Relaxed surfaces of Zr3C4Nb2O6Ca5 (R-3m)

Miller indices refer to the conventional cell with roughly a = 3.3 Å, c = 81.0 Å. A slab's termination, or an adsorbate's site, needn't be the most stable one. Unless it was free, the lattice is the bulk crystal's, which may come from another functional.

A (0 1 -1 20) slab (20 C, 25 Ca, 10 Nb, 30 O and 15 Zr atoms), relaxed in r2SCAN:
100
Lattice="3.2992 0 0 0 33.1951 0 0 0 24.7591" pbc="T T F"
Ca 0 6.945 7.439
Ca 0 0.114 7.528
Ca 0 3.526 7.467
Ca 0 10.356 7.496
O 1.65 1.813 7.595
O 1.65 5.254 7.557
O 1.65 8.69 7.576
Ca 0 29.893 7.616
O 1.65 12.058 7.718
O 1.65 31.558 7.656
Zr 0 13.813 7.833
C 1.65 15.319 7.769
C 1.65 18.421 7.847
C 1.65 24.914 7.785
O 1.65 28.098 7.77
Zr 0 20.14 7.943
C 1.65 21.774 7.88
Zr 0 26.371 7.9
Nb 0 16.932 8.01
Nb 0 23.295 8.083
Ca 1.65 1.856 9.907
O 0 3.564 9.903
Ca 1.65 5.253 9.856
O 0 6.979 9.882
Ca 1.65 8.654 9.865
O 0 10.388 9.922
O 0 0.152 9.951
Zr 1.65 12.099 10.036
C 0 13.648 10.009
C 0 16.842 10.041
O 0 29.938 10.014
Ca 1.65 31.671 9.984
Nb 1.65 15.18 10.114
Zr 1.65 24.829 10.141
O 0 26.556 10.082
Ca 1.65 28.315 10.093
Zr 1.65 18.535 10.215
C 0 20.139 10.159
Nb 1.65 21.736 10.211
C 0 23.268 10.179
Ca 0 6.969 12.244
Ca 0 3.575 12.291
O 1.65 5.302 12.303
O 1.65 8.676 12.25
C 1.65 11.951 12.282
Nb 0 13.531 12.28
C 1.65 15.143 12.299
Ca 0 0.203 12.38
O 1.65 1.904 12.352
Zr 0 10.409 12.37
Zr 0 16.8 12.38
Zr 0 23.192 12.389
O 1.65 31.697 12.407
C 1.65 18.457 12.46
Nb 0 20.07 12.479
C 1.65 21.65 12.477
O 1.65 24.925 12.509
Ca 0 26.632 12.515
O 1.65 28.299 12.457
Ca 0 30.026 12.468
Nb 1.65 11.865 14.549
Zr 1.65 15.066 14.544
Zr 1.65 8.772 14.618
C 0 10.332 14.58
C 0 13.461 14.6
Nb 1.65 18.421 14.645
O 0 3.663 14.745
Ca 1.65 5.286 14.666
O 0 7.045 14.677
C 0 16.758 14.718
C 0 19.953 14.75
Zr 1.65 21.502 14.723
O 0 0.254 14.808
Ca 1.65 1.93 14.775
O 0 23.213 14.838
Ca 1.65 24.946 14.894
O 0 26.622 14.877
Ca 1.65 28.348 14.903
O 0 30.037 14.856
Ca 1.65 31.745 14.852
Nb 0 10.306 16.676
Nb 0 16.669 16.749
Zr 0 13.46 16.816
Zr 0 7.23 16.859
C 1.65 11.827 16.879
C 1.65 15.18 16.912
Zr 0 19.788 16.926
O 1.65 5.502 16.989
C 1.65 8.686 16.974
C 1.65 18.282 16.99
O 1.65 21.543 17.041
O 1.65 2.043 17.103
Ca 0 3.708 17.143
Ca 0 0.292 17.232
O 1.65 24.911 17.183
O 1.65 28.347 17.202
O 1.65 31.787 17.164
Ca 0 23.245 17.263
Ca 0 26.656 17.32
Ca 0 30.074 17.293
